Relaxed point defects in CoB (I41/amd)

Each is one defect in a periodic cell, named by the atoms that it adds and removes. Nearby atoms may have rearranged, and its site needn't be the most stable one. Unless it was free, the lattice is the bulk crystal's, which may come from another functional.

One interstitial H atom (B32Co32H, net moment 9.4 μB), relaxed in r2SCAN with the lattice free:
65
Lattice="5.8765 -5.8773 0 -10.2838 16.1628 -7.1339 -20.5675 32.3255 0" pbc="T T T"
B -16.191 28.652 -6.66
B -24.924 40.405 -6.66
B -7.33 13.957 -6.626
B -10.268 16.902 -6.626
B -13.218 22.775 -6.626
B -16.156 25.708 -6.626
B -19.086 31.586 -6.626
B -22.03 37.471 -6.626
Co -5.864 12.485 -6.152
Co -8.8 15.43 -6.155
Co -11.748 21.302 -6.155
Co -14.684 24.247 -6.152
Co -17.624 30.122 -6.154
Co -23.491 38.935 -6.154
Co -20.557 33.025 -6.145
Co -26.434 41.909 -6.145
H -20.558 34.529 -5.365
Co -7.338 13.96 -4.575
Co -10.272 16.901 -4.571
Co -13.21 22.772 -4.575
Co -16.153 25.708 -4.571
Co -16.183 28.651 -4.582
Co -19.089 31.586 -4.573
Co -22.026 37.472 -4.573
Co -24.933 40.406 -4.582
B -2.926 6.607 -4.101
B -5.866 9.591 -4.066
B -5.867 12.494 -4.1
B -8.801 15.434 -4.101
B -11.747 21.298 -4.101
B -14.681 24.238 -4.1
B -17.622 30.124 -4.101
B -20.558 33.018 -4.066
B -4.393 9.554 -3.057
B -7.338 12.492 -3.06
B -10.274 18.366 -3.054
B -13.212 21.305 -3.057
B -16.155 27.178 -3.057
B -19.087 30.118 -3.06
B -19.084 33.056 -3.057
B -22.031 36.001 -3.057
Co 0.01 2.203 -2.598
Co -2.928 5.142 -2.585
Co -5.867 11.04 -2.575
Co -8.803 13.961 -2.581
Co -8.802 16.898 -2.581
Co -11.746 19.834 -2.581
Co -14.681 25.692 -2.575
Co -17.621 28.649 -2.581
Co 1.475 0.737 -1.011
Co -1.455 3.669 -1.011
Co -4.401 9.546 -1.015
Co -7.355 12.49 -1.013
Co -10.274 18.366 -0.993
Co -13.212 21.305 -1.007
Co -16.147 27.186 -1.015
Co -19.069 30.119 -1.013
B 0.01 2.203 -0.539
B -2.928 5.142 -0.535
B -5.871 11.016 -0.533
B -8.808 13.959 -0.535
B -8.802 16.891 -0.535
B -11.746 19.84 -0.535
B -14.677 25.716 -0.533
B -17.616 28.651 -0.535
